Relaxed structures from a DFT study of B on N's site in BN (P63/mmc); at the measured lattice

They can include metastable forms, forms that only their symmetry keeps from distorting, and reference structures, such as a clean host or a free molecule. Many lattices were held, and may come from another functional. Learned potentials proposed many of the starting structures, and made any amorphous part.

A supercell with the defect (85 B and 83 N atoms, charge -2), relaxed in r2SCAN:
168
Lattice="-8.764 6.5056 -6.661 -8.764 6.5056 6.661 8.764 6.5056 -6.661" pbc="T T T"
N 0.035 11.59 -11.697
B -1.243 12.276 -11.694
N -1.242 13.735 -11.636
B -3.748 9.382 -8.355
B -1.246 9.383 -8.364
B 1.256 9.382 -8.355
N -2.498 10.105 -8.351
N 0.006 10.105 -8.351
B -2.499 11.549 -8.351
B 0.007 11.549 -8.351
N -6.246 16.61 -8.361
B -6.254 9.377 -8.341
B 3.761 9.377 -8.341
N -5.002 10.103 -8.341
N 2.509 10.103 -8.341
B -5.006 11.549 -8.338
N -6.255 12.269 -8.331
N -3.751 12.272 -8.335
N -1.246 12.273 -8.341
B -6.267 13.721 -8.317
B -3.755 13.718 -8.332
B -1.246 13.717 -8.335
N -5.002 14.44 -8.329
N -2.498 14.441 -8.328
B -5.006 15.888 -8.343
B -10.006 14.416 -5.298
B -8.72 16.643 -5.298
N -6.235 5.065 -4.979
N -3.739 5.059 -4.984
N -1.243 5.058 -4.991
N 1.253 5.059 -4.984
N 3.75 5.065 -4.978
N 6.244 5.084 -5.035
B -7.497 5.79 -4.978
B -4.994 5.782 -4.979
B -2.493 5.783 -4.984
B 0.007 5.783 -4.985
B 2.509 5.782 -4.979
B 5.012 5.79 -4.977
N -7.491 7.24 -4.961
N -4.99 7.229 -4.98
N -2.492 7.227 -4.987
N 0.007 7.227 -4.987
N 2.505 7.229 -4.98
N 5.006 7.24 -4.96
B -8.753 7.948 -4.969
B 6.268 7.948 -4.969
B -6.243 7.953 -4.971
B -3.742 7.951 -4.98
B -1.243 7.952 -4.976
B 1.257 7.951 -4.98
B 3.758 7.953 -4.971
N -8.751 9.393 -4.968
N -6.241 9.395 -4.976
N -3.742 9.395 -4.985
N -1.242 9.395 -4.993
N 1.257 9.395 -4.985
N 3.756 9.395 -4.976
B -10.007 10.116 -4.971
B -7.496 10.113 -4.968
B -4.992 10.119 -4.978
B -2.49 10.117 -4.975
B 0.006 10.117 -4.975
B 2.506 10.119 -4.978
N -10.007 11.55 -4.974
N -7.491 11.55 -4.963
N -4.991 11.562 -4.983
N -2.492 11.562 -4.987
N 0.007 11.562 -4.987
B -8.747 12.278 -4.979
B -6.247 12.286 -4.978
B -3.742 12.285 -4.983
B -1.242 12.284 -4.984
N -8.742 13.698 -5.038
N -6.243 13.729 -4.985
N -3.741 13.73 -4.985
N -1.242 13.73 -4.989
B -7.509 14.46 -5.037
B -4.996 14.453 -4.981
B -2.492 14.453 -4.986
N -7.465 15.908 -5.039
N -4.979 15.899 -4.971
B -6.238 16.621 -4.982
B -2.498 2.864 -1.676
B 0.005 2.864 -1.676
N -3.751 3.591 -1.679
N -1.246 3.586 -1.681
N 1.258 3.591 -1.679
B -6.251 5.044 -1.677
B -3.745 5.04 -1.683
B -1.246 5.037 -1.69
B 1.253 5.04 -1.683
N -7.506 5.767 -1.674
N -5.001 5.763 -1.67
N -2.498 5.754 -1.698
N 0.006 5.754 -1.698
B -7.502 7.212 -1.671
B -4.989 7.216 -1.656
N -8.758 7.935 -1.667
N -6.254 7.934 -1.667
B -11.262 9.381 -1.669
B -8.758 9.381 -1.669
B -6.251 9.382 -1.681
N -12.511 10.104 -1.675
N -10.01 10.104 -1.666
N -7.509 10.104 -1.675
N -5.01 10.105 -1.7
B -15.017 11.546 -1.695
B -5.004 11.546 -1.694
B -12.512 11.55 -1.682
B -10.01 11.551 -1.677
B -7.508 11.551 -1.681
N -13.76 12.274 -1.687
N -11.26 12.274 -1.679
N -8.76 12.274 -1.679
N -6.261 12.274 -1.687
N -3.758 12.272 -1.702
B -13.763 13.717 -1.687
B -11.26 13.721 -1.694
B -8.76 13.721 -1.694
B -6.258 13.717 -1.687
B -3.752 13.708 -1.686
B -1.246 13.697 -1.659
N -15.014 14.439 -1.683
N -12.511 14.443 -1.687
N -10.01 14.443 -1.691
N -7.509 14.443 -1.687
N -5.006 14.439 -1.682
N -2.5 14.432 -1.673
B -2.477 7.216 -1.641
B -0.015 7.216 -1.641
N -3.749 7.932 -1.632
N -1.246 7.914 -1.585
N 1.257 7.932 -1.633
B -3.733 9.391 -1.644
B 1.241 9.391 -1.645
N -2.514 10.108 -1.59
N 0.022 10.108 -1.592
B -2.502 11.522 -1.645
B 0.01 11.522 -1.646
N -1.246 12.265 -1.636
B -1.246 9.378 -1.074
B -1.243 9.395 0.8
B -2.53 10.138 1.363
N -2.507 7.192 1.623
B -3.74 7.954 1.624
N -3.784 9.402 1.623
N -2.498 2.887 1.693
B -3.753 3.608 1.693
N -3.759 5.045 1.698
N -6.258 5.057 1.679
B -7.507 5.779 1.678
B -5.002 5.781 1.683
B -2.503 5.773 1.683
N -7.509 7.224 1.676
N -5.006 7.224 1.676
B -8.757 7.948 1.675
B -6.253 7.948 1.68
N -11.253 9.393 1.673
N -8.76 9.394 1.673
N -6.27 9.393 1.691
B -12.503 10.118 1.681
B -10.007 10.118 1.672
B -7.51 10.118 1.681
B -5.011 10.116 1.679
N -7.498 5.766 4.958
B -7.504 7.203 4.975
N -8.757 7.927 4.987
